Relaxed structures from a DFT study of the aqueous oxidation of the Si-Si bond of SiH2(OH)-SiF3 (a cluster model of silicon) by H2O2; 3 further explicit waters, multistep oxidation

They can include metastable forms and fragments. Learned potentials proposed many of the starting structures.

The reactants' complex (3 F, 11 H, 6 O and 2 Si atoms, singlet), relaxed in B3LYP-D4 in a continuum of water:
22
pbc="F F F"
O 0.073 -1.64 0.594
Si -0.491 -1.026 2.023
Si -0.324 1.31 1.969
F 0.847 1.688 3.041
F -1.514 2.224 2.551
F 0.292 2.002 0.652
O -1.044 -1.575 -1.87
O -1.234 -0.159 -2.048
O 1.308 0.715 -2.401
O -2.095 0.945 0.291
O 2.344 -0.597 -0.193
H 0.982 -1.322 0.296
H -1.9 -1.44 2.182
H 0.316 -1.524 3.166
H -0.71 -1.636 -0.934
H -0.315 0.178 -2.232
H 1.379 1.681 -2.338
H 1.693 0.488 -3.263
H -1.819 0.527 -0.562
H -2.912 0.495 0.555
H 3.044 -1.212 -0.46
H 2.079 -0.122 -1.016

The products' complex (3 F, 11 H, 6 O and 2 Si atoms, singlet), relaxed in B3LYP-D4 in a continuum of water:
22
pbc="F F F"
O 1.781 -0.146 1.579
Si 1.563 -1.668 0.927
Si 0.602 -0.663 -1.813
F -1.064 -1.028 -2.044
F 2.243 -0.27 -1.665
F 0.929 -1.495 -3.181
O 0.249 0.985 -1.837
O 0.587 -1.47 -0.362
O 0.553 1.959 0.596
O -1.792 1.667 1.396
O -2.759 -0.449 0.051
H 2.432 -0.009 2.287
H 0.856 -2.527 1.898
H 2.877 -2.24 0.568
H -0.68 1.189 -2.024
H -2.357 2.425 1.18
H 1.073 1.218 1.039
H -0.447 1.873 0.948
H -2.167 -0.718 -0.683
H -2.17 0.89 0.896
H 0.509 1.707 -0.381
H -2.817 -1.228 0.626

An intermediate (3 F, 11 H, 6 O and 2 Si atoms, singlet), relaxed in B3LYP-D4 in a continuum of water:
22
pbc="F F F"
O -1.938 0.102 1.597
Si -2.277 1.252 0.413
Si -0.864 0.913 -1.423
F -1.425 0.373 -2.871
F -1.143 2.534 -1.919
F -0.573 -0.741 -0.961
O 2.185 -2.569 -0.747
O 1.211 -2.545 -1.803
O 2.171 -0.157 0.376
O 0.644 -0.337 2.381
O 0.806 1.166 -1.344
H -2.519 0.065 2.374
H -3.715 1.145 0.036
H -2.086 2.606 1.002
H 1.861 -3.27 -0.15
H 0.561 -1.863 -1.496
H -0.298 -0.174 2.117
H 2.234 -1.083 -0.006
H 1.552 -0.218 1.216
H 0.844 0.326 3.061
H 1.67 0.404 -0.32
H 1.099 2.071 -1.535

An intermediate (3 F, 11 H, 6 O and 2 Si atoms, singlet), relaxed in B3LYP-D4 in a continuum of water:
22
pbc="F F F"
O -1.164 0.312 -2.039
Si -0.334 1.658 -1.468
Si -0.151 1.779 0.866
F 0.792 3.184 0.683
F -1.27 2.589 1.749
F 1.043 1.092 1.778
O -1.032 0.199 1.192
O -2.315 0.215 0.53
O 2.485 -1.338 1.424
O 0.086 -2.117 -1.919
O 0.125 -2.023 0.632
H -1.932 0.075 -1.488
H -0.979 2.896 -1.983
H 1.011 1.558 -2.088
H -0.384 -1.159 0.852
H -2.915 0.536 1.227
H 2.799 -1.762 2.239
H 2.259 -0.425 1.679
H -0.324 -1.236 -2.106
H 0.972 -2.081 -2.312
H 1.081 -1.851 0.948
H 0.147 -2.102 -0.398
